Relaxed structures: amorphous SiO2/HfO2 with an oxide layer of 75% Y and 25% V

Each slab has the added oxide between SiO2 below and HfO2 above. Learned potentials melted, quenched and relaxed it. DFT then relaxed only its middle, for up to 12 steps.

A slab (Hf24O110Si24V2Y6), relaxed in r2SCAN:
166
Lattice="10.5 0 0 0 10.5 0 0 0 29" pbc="T T F"
O 9.89 1.242 5.216
O 2.17 0.05 5.257
O 4.675 0.869 5.282
O 7.197 1.579 5.459
O 4.207 8.718 5.619
O 5.341 3.475 5.737
Si 0.76 0.581 5.91
Si 3.661 10.243 5.887
Si 5.706 1.906 6.002
O 4.379 6.017 5.996
O 2.787 3.875 6.099
Si 8.631 1.666 6.209
Si 4.265 4.461 6.451
Si 4.683 7.5 6.609
O 0.191 9.733 6.616
O 1.183 1.843 6.835
O 8.65 3.185 6.798
O 0.354 4.46 6.767
O 6.298 7.531 6.87
Si 1.56 3.396 7.046
O 8.454 5.859 7.173
Si 9.352 4.511 7.402
O 8.646 0.603 7.452
O 3.704 10.429 7.512
O 5.608 1.663 7.619
Si 7.62 7.162 7.758
O 8.622 8.437 7.755
Si 9.533 9.768 7.759
O 3.813 7.754 7.965
O 4.452 4.374 8.075
Si 4.726 0.668 8.542
O 2.054 3.38 8.591
O 9.582 4.357 8.998
Si 3.175 4.453 9.118
O 7.077 6.699 9.235
O 10.337 9.606 9.22
O 2.611 5.949 9.337
Si 3.324 7.41 9.431
O 5.689 10.173 9.353
O 3.712 1.431 9.558
O 2.251 8.522 9.858
O 4.682 7.402 10.323
Si 0.737 8.849 10.387
Si 9.643 3.89 10.542
O 3.669 3.963 10.549
Si 6.28 7.267 10.525
O 5.756 2.523 10.562
Si 4.155 2.439 10.745
Si 6.377 10.12 10.843
O 7.633 0.692 10.897
O 0.229 2.796 10.863
O 0.185 7.397 10.91
O 7.009 8.646 10.914
O 8.147 3.33 10.959
Si 7.103 2.14 11.358
O 9.647 5.164 11.632
O 0.904 9.782 11.703
O 6.433 6.362 11.889
O 5.384 10.495 12.014
Y 1.252 1.42 12.077
O 3.432 1.984 12.1
Si 0.127 6.385 12.204
O 1.553 5.724 12.665
O 6.763 2.421 12.911
O 4.022 6.469 12.934
Y 7.546 4.543 12.962
Si 5.557 6.686 13.337
O 10.027 7.206 13.467
Y 4.83 1.216 13.704
O 1.052 2.81 13.829
Si 2.705 6.073 13.815
O 5.874 8.184 13.867
Y 1.031 9.007 14.02
O 2.397 0.475 14.152
O 10.347 0.463 14.163
O 6.165 5.555 14.255
O 8.744 4.61 14.58
O 2.239 7.356 14.621
O 3.166 4.815 14.786
V 1.407 1.72 14.991
Si 6.397 9.026 15.17
O 8.027 9.092 15.186
O 5.745 10.497 15.231
O 5.064 2.808 15.33
Y 9.22 6.808 15.641
Hf 9.232 0.194 15.81
Si 3.793 3.704 15.792
O 2.671 2.502 15.927
O 8.004 1.791 16.038
O 0.095 8.902 16.024
O 0.202 1.713 16.305
Hf 8.538 3.826 16.384
O 10.302 5.056 16.429
O 5.983 8.188 16.509
O 7.57 5.661 16.858
Y 5.916 1.485 17.207
O 4.172 4.237 17.313
O 4.473 10.036 17.724
O 6.865 3.402 17.814
O 6.951 10.145 17.817
O 1.72 0.056 17.938
O 1.79 7.009 17.864
O 9.699 7.159 17.858
O 9.615 10.481 17.894
O 9.523 3.323 18.126
O 1.62 3.491 18.094
Hf 5.93 5.239 18.068
Hf 0.632 8.75 18.109
Hf 0.667 5.305 18.221
V 5.688 8.865 18.16
O 4.929 7.041 18.253
Hf 0.585 1.751 18.393
O 4.51 1.798 19.215
Hf 3.222 0.044 19.37
Hf 3.243 3.482 19.38
Hf 3.239 7.034 19.407
O 7.23 8.418 19.378
Hf 8.317 10.31 19.434
Hf 8.565 6.892 19.484
O 7.236 1.498 19.588
Hf 8.155 3.225 19.553
O 7.362 5.251 19.561
O 2.139 8.744 19.619
O 2.239 5.304 19.686
O 2.069 1.729 19.838
O 4.762 4.952 19.823
O 9.779 1.625 19.941
O 9.983 5.352 19.874
O 9.867 8.728 19.86
O 4.696 8.877 19.861
O 3.541 3.448 21.526
O 8.792 3.441 21.522
O 3.534 6.957 21.53
O 8.786 6.951 21.522
O 3.532 10.455 21.527
O 8.782 10.452 21.52
O 0.819 3.449 21.714
O 6.069 3.45 21.714
O 0.812 6.951 21.721
O 6.06 6.952 21.723
O 0.81 10.452 21.721
O 6.06 10.45 21.722
Hf 4.947 1.702 22.009
Hf 10.197 1.701 22.006
Hf 4.952 5.199 22.01
Hf 10.203 5.197 22.005
Hf 4.945 8.703 22.015
Hf 10.197 8.702 22.007
Hf 2.284 3.449 23.108
Hf 7.536 3.446 23.105
Hf 7.535 6.949 23.107
Hf 2.283 6.951 23.111
Hf 7.533 10.45 23.107
Hf 2.28 10.453 23.111
O 1.133 1.705 23.536
O 3.576 1.702 23.483
O 6.385 1.703 23.535
O 8.826 1.696 23.48
O 1.139 5.199 23.534
O 3.579 5.2 23.479
O 6.391 5.197 23.535
O 8.83 5.196 23.473
O 1.133 8.702 23.534
O 3.574 8.707 23.487
O 6.386 8.7 23.537
O 8.826 8.701 23.477

A slab (Hf24O110Si24V2Y6), relaxed in r2SCAN:
166
Lattice="10.5 0 0 0 10.5 0 0 0 29" pbc="T T F"
O 2.688 8.373 5.002
O 5.634 8.903 5.041
O 8.114 7.74 5.099
O 8.917 5.226 5.334
O 0.233 7.231 5.323
O 9.83 2.774 5.546
O 7.098 3.295 5.75
O 2.514 5.866 5.671
Si 4.132 8.754 5.703
O 1.936 1.716 5.822
Si 9.237 6.753 5.761
Si 1.753 7.309 5.849
Si 7.04 8.724 5.845
O 4.581 2.198 6.011
Si 8.638 3.799 6.047
O 4.945 4.82 5.992
O 7.721 10.191 6.064
O 3.812 10.216 6.311
O 10.269 0.332 6.418
Si 0.407 1.832 6.373
Si 5.612 3.394 6.415
Si 3.354 1.25 6.523
Si 3.883 5.871 6.566
O 4.424 7.41 6.591
Si 8.854 0.055 7.177
O 9.16 6.843 7.384
O 6.888 8.104 7.367
O 1.863 7.658 7.468
O 8.757 3.938 7.674
O 0.353 2.418 7.912
O 8.46 1.379 8.027
O 5.71 3.415 8.019
O 3.043 1.366 8.091
O 3.432 5.638 8.121
Si 8.254 7.881 8.239
O 9.001 9.326 8.222
Si 9.342 2.672 8.505
Si 2.546 6.866 8.746
O 3.353 8.081 9.488
Si 3.609 1.395 9.559
Si 5.568 3.749 9.605
O 7.907 7.105 9.613
O 4.516 0.029 9.702
O 5.737 5.376 9.736
O 1.399 6.421 9.812
O 4.228 2.857 9.948
O 9.445 2.691 10.107
O 5.725 8.07 10.331
Si 4.4 8.988 10.301
O 2.236 1.344 10.402
Si 6.537 6.666 10.393
O 6.565 3.131 10.745
Si 1.42 6.817 11.416
Si 9.399 2.24 11.676
O 3.003 6.266 11.743
O 1.314 8.36 11.766
Si 1.814 1.787 11.866
O 6.866 6.207 11.908
O 4.075 9.321 11.862
O 8.009 1.451 12.018
O 0.255 1.289 12.067
Si 6.59 2.271 12.143
O 5.356 1.194 12.239
O 2.029 3.357 12.221
O 0.591 5.88 12.413
O 9.516 3.485 12.62
O 4.572 4.487 12.669
V 2.997 4.822 12.676
Si 4.251 0.142 12.776
O 2.727 0.822 12.814
O 6.527 3.213 13.481
Y 0.999 9.564 13.469
Hf 6.451 5.511 13.656
O 9.507 8.942 13.824
Y 10.449 4.641 14.025
O 4.842 6.507 14.31
O 4.502 10.158 14.268
O 2.468 5.145 14.351
O 7.504 7.06 14.556
O 8.188 4.657 14.744
Si 8.447 8.346 14.842
O 4.073 3.043 15.055
O 1.75 0.309 15.244
O 2.101 8.161 15.194
O 1.156 3.074 15.254
O 7.497 9.514 15.493
Hf 3.509 6.812 15.635
Y 6.337 2.894 15.726
V 2.727 3.638 15.769
Hf 3.505 10.137 15.959
O 7.966 1.616 16.095
O 9.309 7.635 16.068
O 6.097 5.085 16.351
Hf 8.37 5.77 16.352
Si 8.161 0.098 16.505
O 10.357 5.294 16.502
O 4.749 1.088 16.701
O 4.371 8.367 16.681
O 9.752 10.317 16.686
O 2.942 5.117 16.781
Y 0.675 1.472 16.87
Y 0.574 8.472 17.031
O 2.611 2.691 17.336
O 2.064 10.194 17.63
O 7.968 4.15 17.759
O 7.458 6.847 17.994
O 1.791 6.929 18.032
O 7.52 10.256 17.985
Hf 1.013 4.899 18.145
O 0.013 3.122 18.393
Hf 6.143 5.127 18.369
Y 5.816 8.83 18.35
Hf 4.135 1.828 18.495
O 5.387 3.306 18.57
O 4.91 6.702 18.921
O 9.836 8.452 18.973
O 4.337 10.331 19.02
O 0.189 0.486 19.283
O 9.993 5.464 19.354
Hf 8.864 3.534 19.462
Hf 3.059 6.813 19.597
Hf 8.689 6.999 19.627
Hf 8.868 10.324 19.591
Hf 2.115 10.399 19.602
O 8.066 1.708 19.935
O 2.22 5.101 19.931
O 2.657 1.742 19.96
O 7.46 5.13 20.075
O 7.477 8.682 20.116
O 2.22 8.517 20.176
O 3.568 3.404 21.738
O 8.819 3.396 21.741
O 3.575 6.896 21.739
O 8.823 6.899 21.738
O 3.573 10.394 21.741
O 8.822 10.396 21.74
O 1.043 3.397 21.936
O 6.293 3.398 21.935
O 1.049 6.899 21.93
O 6.298 6.899 21.938
O 1.047 10.398 21.936
O 6.297 10.396 21.932
Hf 2.159 1.648 22.225
Hf 7.411 1.648 22.224
Hf 2.162 5.148 22.223
Hf 7.41 5.148 22.224
Hf 2.166 8.649 22.224
Hf 7.415 8.648 22.225
Hf 4.823 3.398 23.322
Hf 10.073 3.396 23.324
Hf 4.827 6.897 23.324
Hf 10.08 6.897 23.32
Hf 4.83 10.396 23.323
Hf 10.078 10.395 23.324
O 5.973 1.646 23.747
O 8.782 1.648 23.697
O 3.533 1.653 23.693
O 0.724 5.148 23.746
O 5.972 5.146 23.749
O 3.53 5.151 23.699
O 8.783 5.151 23.695
O 0.73 8.646 23.747
O 3.539 8.647 23.698
O 5.98 8.649 23.75
O 8.789 8.649 23.698
O 0.723 1.646 23.752

A slab (Hf24O110Si24V2Y6), relaxed in r2SCAN:
166
Lattice="10.5 0 0 0 10.5 0 0 0 30" pbc="T T F"
O 8.064 9.692 5.392
O 6.904 7.275 5.633
O 8.141 2.042 5.833
O 1.685 6.778 5.903
O 9.667 7.594 5.908
O 1.143 9.414 5.897
O 4.306 6.373 6.03
Si 8.178 8.204 6.097
O 1.596 1.596 6.211
O 2.412 4.269 6.271
Si 8.206 0.493 6.387
Si 0.683 7.931 6.431
O 10.346 3.455 6.586
Si 2.838 5.842 6.557
Si 5.647 7.048 6.685
Si 0.858 0.258 6.779
Si 1.409 3.101 6.844
O 9.749 0.4 6.901
Si 8.802 3.103 6.91
O 8.108 4.556 7.085
O 5.395 8.51 7.415
O 6.993 0.261 7.482
O 7.948 8.412 7.718
O 6.148 6.028 7.834
O 0.767 7.976 8.061
O 2.857 6.079 8.151
Si 6.639 9.309 8.15
O 8.52 2.298 8.306
O 1.36 10.481 8.302
O 1.627 2.932 8.431
Si 7.375 5.182 8.402
Si 0.899 9.18 9.152
O 6.852 3.969 9.336
O 8.294 6.111 9.452
Si 7.621 2.578 9.598
Si 2.71 5.584 9.693
O 6.345 9.4 9.71
O 9.941 9.574 9.777
Si 1.721 3.486 9.909
O 1.143 5.041 9.943
O 6.587 1.473 10.063
O 3.276 4.062 10.073
O 1.85 8.846 10.433
O 8.796 2.793 10.686
O 3.259 6.709 10.69
O 1.052 2.366 10.822
Si 6.453 0.059 10.868
Si 8.417 6.49 11.038
Si 9.359 9.622 11.282
O 9.063 7.933 11.508
O 7.922 10.287 11.545
Si 2.375 7.76 11.58
O 6.96 6.223 11.739
O 5.215 0.105 11.835
O 9.332 5.245 11.793
Si 8.884 3.635 12.021
O 10.398 0.21 12.083
Si 0.603 1.725 12.263
O 1.19 6.984 12.316
O 7.419 3.732 12.672
O 3.222 8.483 12.771
O 10.057 2.904 12.884
Si 6.668 5.176 12.969
Y 3.481 0.192 13.101
O 1.979 1.759 13.086
O 5.174 4.898 13.417
Y 0.134 5.842 13.687
O 7.635 5.747 14.217
O 2.097 4.905 14.307
Y 3.959 3.402 14.499
O 4.517 1.289 14.638
O 1.941 9.996 14.784
O 0.496 7.466 15.016
Y 2.688 7.913 14.951
O 7.299 9.881 15.11
V 6.786 5.718 15.8
O 10.006 0.165 15.893
Si 1.819 4.867 15.93
O 5.678 4.22 16.022
O 5.89 7.024 15.961
Si 1.121 10.346 16.134
O 0.217 5.119 16.153
V 8.435 9.869 16.274
Y 5.308 0.176 16.43
O 2.62 3.525 16.355
O 2.461 6.235 16.55
O 3.872 8.979 16.539
O 7.179 2.024 16.744
O 8.959 8.313 16.723
O 7.962 5.605 16.99
Hf 0.242 7.069 16.982
O 1.803 0.975 17.064
Si 6.042 3.077 17.15
O 1.26 8.945 17.062
O 4.701 2.151 17.304
O 7.336 10.14 17.689
Hf 2.704 2.405 18.169
Hf 3.001 8.815 18.403
O 6.612 3.822 18.505
O 1.532 4.04 18.641
O 1.536 7.024 18.679
O 4.118 10.497 18.7
Y 8.271 1.856 18.752
O 9.546 7.075 18.798
O 9.543 0.023 18.869
O 9.325 3.769 18.891
O 4.135 7.195 18.871
O 4.02 3.861 18.977
O 7.002 7.19 18.971
Hf 8.076 5.413 19.149
Hf 8.239 8.818 19.102
Hf 2.882 5.523 19.275
O 1.46 1.816 19.806
O 1.5 9.136 20.01
O 6.556 1.766 20.064
Hf 0.271 3.699 20.282
O 6.701 9.267 20.286
Hf 0.332 0.247 20.376
Hf 5.218 0.219 20.409
Hf 5.464 3.582 20.357
Hf 0.369 7.223 20.395
Hf 5.523 7.254 20.382
O 6.675 5.285 20.576
O 1.488 5.482 20.727
O 9.564 1.968 20.83
O 9.45 5.501 20.792
O 9.462 8.826 20.819
O 4.182 1.96 20.899
O 4.2 5.545 20.863
O 4.235 8.893 20.881
O 0.128 0.195 22.492
O 5.377 0.201 22.499
O 0.128 3.702 22.492
O 5.384 3.698 22.501
O 0.132 7.197 22.492
O 5.383 7.192 22.497
O 2.852 0.2 22.694
O 8.098 0.198 22.684
O 2.853 3.698 22.686
O 8.104 3.702 22.697
O 2.856 7.198 22.694
O 8.105 7.201 22.689
Hf 3.968 1.95 22.983
Hf 9.214 1.948 22.972
Hf 3.97 5.447 22.98
Hf 9.219 5.452 22.978
Hf 3.966 8.949 22.98
Hf 9.218 8.951 22.974
Hf 1.377 0.198 24.079
Hf 6.631 0.197 24.081
Hf 1.38 3.697 24.076
Hf 6.632 3.699 24.087
Hf 1.38 7.197 24.08
Hf 6.633 7.198 24.082
O 0.081 1.948 24.445
O 0.085 8.95 24.449
O 7.776 1.944 24.5
O 2.522 1.952 24.505
O 5.334 1.952 24.46
O 2.525 5.444 24.499
O 5.335 5.448 24.458
O 0.083 5.453 24.455
O 7.778 5.453 24.505
O 2.526 8.947 24.505
O 5.337 8.948 24.451
O 7.779 8.951 24.502

A slab (Hf24O110Si24V2Y6), relaxed in r2SCAN:
166
Lattice="10.5 0 0 0 10.5 0 0 0 30" pbc="T T F"
O 3.106 8.949 5.426
O 0.48 10.253 5.455
O 5.95 8.423 5.577
O 4.925 0.256 5.906
O 8.492 9.428 6.013
Si 4.584 9.181 6.104
Si 1.683 9.349 6.149
O 8.967 1.576 6.155
Si 9.61 0.079 6.333
O 7.892 6.78 6.252
Si 7.364 8.308 6.421
O 0.907 7.991 6.542
O 6.48 2.259 6.669
O 8.209 4.13 6.845
O 10.202 5.732 6.964
Si 5.309 1.259 7.11
Si 8.014 2.541 7.077
Si 8.597 5.654 7.196
O 3.987 2.076 7.479
O 2.145 10.183 7.461
Si 0.682 6.831 7.62
O 4.511 8.769 7.698
O 10.131 0.107 7.891
O 2.105 6.207 7.992
O 7.072 8.589 8.004
O 5.833 0.377 8.373
O 1.533 2.036 8.439
Si 1.116 0.447 8.454
O 8.243 2.182 8.649
Si 5.747 9.278 8.643
Si 3.064 2.583 8.677
O 3.358 4.165 8.744
O 8.265 6.064 8.745
O 0.012 7.313 9.025
Si 2.675 5.5 9.312
O 3.942 6.423 9.843
Si 9.194 6.789 9.813
O 1.123 10.314 9.945
O 6.226 2.946 10.1
O 3.699 2.136 10.151
Si 7.603 2.095 10.152
O 5.699 9.008 10.209
O 8.521 8.062 10.531
O 1.652 5.522 10.559
O 7.16 0.628 10.727
Si 4.869 2.947 10.97
O 9.491 5.713 10.972
O 8.619 2.677 11.262
O 4.495 4.457 11.316
Si 4.528 6.07 11.332
O 1.585 8.143 11.397
Si 1.022 9.676 11.434
Si 6.311 9.914 11.395
Si 1.755 6.578 11.829
O 5.675 6.907 11.992
Si 8.762 8.505 12.068
O 10.018 9.53 12.07
O 1.8 0.212 12.394
O 3.266 6.455 12.382
O 5.165 2.385 12.496
O 7.435 9.331 12.495
O 5.152 10.181 12.458
Si 9.629 5.788 12.585
O 0.173 2.278 12.802
Si 9.141 2.797 12.813
O 0.701 6.04 12.917
O 8.915 7.201 13.033
O 9.103 4.406 13.207
O 2.667 2.611 13.258
Si 1.474 1.496 13.359
Y 4.446 8.205 13.455
Si 4.172 2.832 13.761
O 8.275 1.959 13.876
Y 6.454 0.781 14.091
O 4.455 4.33 14.294
O 2.637 8.393 14.405
O 1.356 0.994 14.873
O 4.663 1.801 14.893
O 5.414 9.486 15.107
O 5.544 6.849 15.223
V 5.003 5.194 15.77
Y 1.714 9.42 15.909
O 6.792 1.139 16.235
V 5.664 8.295 16.305
O 6.235 4.469 16.569
Y 8.813 1.686 16.845
O 3.753 5.466 16.812
O 3.284 0.26 16.876
O 10.415 0.143 16.976
Hf 4.934 1.513 16.998
Y 1.6 1.89 16.992
O 10.367 3.26 17.016
O 7.078 8.734 17.078
O 3.524 2.967 17.158
O 4.489 8.245 17.459
O 1.455 8.639 18.048
O 5.686 2.664 18.563
O 5.311 0.189 18.703
O 8.515 2.987 18.715
Hf 3.321 4.362 18.691
O 1.609 5.591 18.705
O 8.572 0.448 18.756
O 8.64 5.524 18.832
O 1.644 3.168 18.872
Hf 10.332 4.173 18.877
Y 3.286 9.625 18.882
Hf 10.435 9.67 18.941
O 1.577 0.603 18.958
O 5.183 5.333 18.985
O 8.777 8.42 18.971
Hf 7.08 9.544 19.028
Hf 6.931 4.228 19.197
O 6.558 7.997 20.135
O 3.634 2.844 20.227
O 3.437 7.877 20.179
Hf 5.249 1.605 20.343
Hf 1.677 6.778 20.324
Hf 8.797 6.879 20.31
Hf 8.674 1.682 20.413
Hf 1.796 1.85 20.448
Hf 5.064 6.693 20.439
O 0.153 8.047 20.401
O 10.363 2.833 20.477
O 6.92 2.852 20.735
O 6.957 0.225 20.794
O 10.288 0.249 20.793
O 3.473 0.361 20.82
O 3.329 5.426 20.82
O 6.976 5.543 20.841
O 10.401 5.524 20.773
O 1.664 1.403 22.474
O 5.165 1.402 22.477
O 8.665 1.403 22.477
O 1.666 6.654 22.483
O 5.165 6.65 22.48
O 8.668 6.654 22.48
O 1.668 4.127 22.672
O 5.167 4.124 22.674
O 8.668 4.127 22.677
O 1.668 9.375 22.675
O 5.168 9.374 22.672
O 8.666 9.375 22.674
Hf 3.418 5.241 22.963
Hf 6.918 5.239 22.962
Hf 10.418 5.242 22.965
Hf 3.419 10.488 22.957
Hf 6.918 10.49 22.961
Hf 10.416 10.49 22.958
Hf 1.667 2.652 24.06
Hf 5.167 2.652 24.063
Hf 8.667 2.652 24.063
Hf 1.666 7.904 24.068
Hf 5.167 7.903 24.064
Hf 8.666 7.903 24.065
O 3.417 1.356 24.428
O 6.918 1.356 24.435
O 10.417 1.357 24.43
O 3.419 6.607 24.436
O 6.918 6.607 24.433
O 10.416 6.608 24.439
O 3.417 3.798 24.488
O 6.916 3.797 24.489
O 10.42 3.797 24.487
O 3.418 9.049 24.488
O 6.915 9.048 24.488
O 10.416 9.051 24.487

A slab (Hf24O110Si24V2Y6), relaxed in r2SCAN:
166
Lattice="10.5 0 0 0 10.5 0 0 0 29" pbc="T T F"
O 5.563 3.87 5.099
O 8.309 4.967 5.113
O 2.836 3.386 5.333
O 0.028 6.51 5.373
O 0.514 9.245 5.489
O 0.252 3.848 5.597
O 1.137 1.319 5.791
Si 7.028 4.199 5.801
Si 9.777 5.136 5.835
O 6.629 0.207 5.994
O 9.182 0.542 6.013
O 7.637 2.713 6.009
Si 4.324 3.213 5.976
O 4.456 1.588 6.104
Si 1.472 2.885 6.07
Si 0.607 7.782 6.203
O 4.326 9.26 6.153
Si 0.201 0.11 6.324
Si 5.103 0.162 6.546
Si 7.81 1.194 6.509
O 2.194 7.564 6.521
O 6.644 5.121 7.096
Si 3.623 8.075 7.092
O 4.559 6.758 7.305
O 4.365 4.037 7.398
O 9.522 5.233 7.422
O 10.154 7.907 7.526
O 1.792 2.909 7.661
Si 5.218 5.362 7.864
O 0.399 10.289 7.945
O 7.838 1.337 8.111
O 5.194 0.178 8.153
O 3.38 8.829 8.517
O 1.956 5.629 8.715
Si 10.381 8.952 8.758
Si 1.861 3.978 8.899
Si 9.481 4.675 8.972
O 8.182 3.737 9.085
Si 4.365 9.855 9.291
Si 7.515 2.303 9.391
O 0.322 3.84 9.443
O 5.292 5.187 9.453
O 1.042 8.17 9.597
O 5.898 2.619 9.7
O 9.094 9.14 9.727
O 3.176 3.527 9.787
Si 1.898 6.813 9.884
Si 4.786 3.769 10.09
O 9.323 5.855 10.086
O 3.507 0.382 10.217
O 5.314 9.029 10.302
O 3.339 7.054 10.491
O 8.261 1.633 10.631
O 1.15 6.143 11.21
Si 8.818 8.993 11.338
Si 10.025 6.157 11.547
O 4.791 4.057 11.705
Si 3.516 0.456 11.828
O 9.54 7.673 11.928
O 7.278 8.917 11.852
Si 5.662 9.022 11.895
Si 8.892 1.353 12.114
O 9.422 10.281 12.092
O 3.283 1.939 12.361
O 2.304 10.035 12.38
O 4.981 10.477 12.415
Y 3.298 6.418 12.486
O 10.142 2.224 12.563
O 9.842 5.163 12.763
Si 3.911 3.331 12.891
O 4.982 7.916 12.862
O 7.636 1.419 13.095
O 2.662 4.297 13.163
O 1.685 7.577 13.532
Y 0.536 3.707 13.748
V 1.822 9.192 13.856
O 4.913 3.144 14.145
Y 6.288 1.317 14.593
O 4.002 6.287 14.726
O 6.448 9.559 14.666
O 0.38 9.766 14.674
O 3.151 9.337 14.875
O 7.631 3.411 15.228
Y 8.582 9.16 15.17
Hf 5.057 8.304 15.272
O 1.356 5.273 15.383
O 2.474 1.759 15.543
Y 5.796 4.686 15.623
O 8.251 0.836 15.742
O 10.354 2.593 15.711
O 9.054 7.104 15.682
Si 2.849 5.809 15.779
O 6.363 6.818 15.785
V 8.718 2.439 16.111
Y 1.061 0.367 16.5
O 3.637 4.631 16.578
Hf 0.217 6.549 16.599
O 2.443 7.123 16.638
O 5.522 2.549 16.716
Hf 3.528 2.642 16.847
O 5.053 9.092 17.044
O 0.243 8.45 17.273
O 7.983 8.895 17.31
Hf 7.704 6.788 17.383
O 9.299 5.279 17.459
O 8.46 2.605 17.797
O 6.436 4.972 17.822
O 2.393 9.816 17.823
O 10.017 0.518 18.162
O 2.756 1.929 18.438
O 0.956 6.282 18.624
Hf 2.314 7.892 18.587
Hf 6.429 2.85 18.678
O 6.136 0.954 18.783
O 6.329 7.364 18.789
Hf 9.471 9.129 18.838
Hf 5.935 9.477 18.849
O 8.911 7.138 19.119
O 3.707 6.607 19.198
Hf 9.889 5.407 19.398
Hf 5.368 5.758 19.503
Hf 2.397 0.342 19.555
Hf 9.708 2.031 19.599
O 4.877 3.755 19.626
O 0.327 3.652 19.699
O 0.945 8.952 19.832
O 4.092 9.334 19.798
O 7.964 3.532 19.94
O 7.774 9.409 19.873
O 0.82 1.229 20.26
O 2.548 5.145 21.534
O 6.047 5.144 21.534
O 9.55 5.149 21.54
O 2.539 10.395 21.521
O 6.044 10.392 21.52
O 9.542 10.396 21.521
O 2.543 2.618 21.725
O 6.046 2.617 21.723
O 9.546 2.622 21.729
O 2.548 7.865 21.718
O 6.046 7.863 21.718
O 9.547 7.868 21.726
Hf 0.796 3.736 22.022
Hf 4.295 3.733 22.014
Hf 7.795 3.736 22.019
Hf 0.797 8.983 22.002
Hf 4.297 8.982 22
Hf 7.795 8.981 22.004
Hf 2.542 1.143 23.109
Hf 6.044 1.143 23.107
Hf 9.543 1.143 23.11
Hf 2.549 6.399 23.116
Hf 6.046 6.397 23.117
Hf 9.549 6.4 23.122
O 0.793 2.29 23.543
O 4.293 2.291 23.538
O 7.792 2.29 23.542
O 0.804 5.103 23.497
O 4.299 5.102 23.489
O 7.797 5.102 23.494
O 0.801 7.546 23.536
O 4.297 7.547 23.537
O 7.795 7.545 23.538
O 0.791 10.348 23.477
O 7.792 10.349 23.477
O 4.294 10.35 23.472
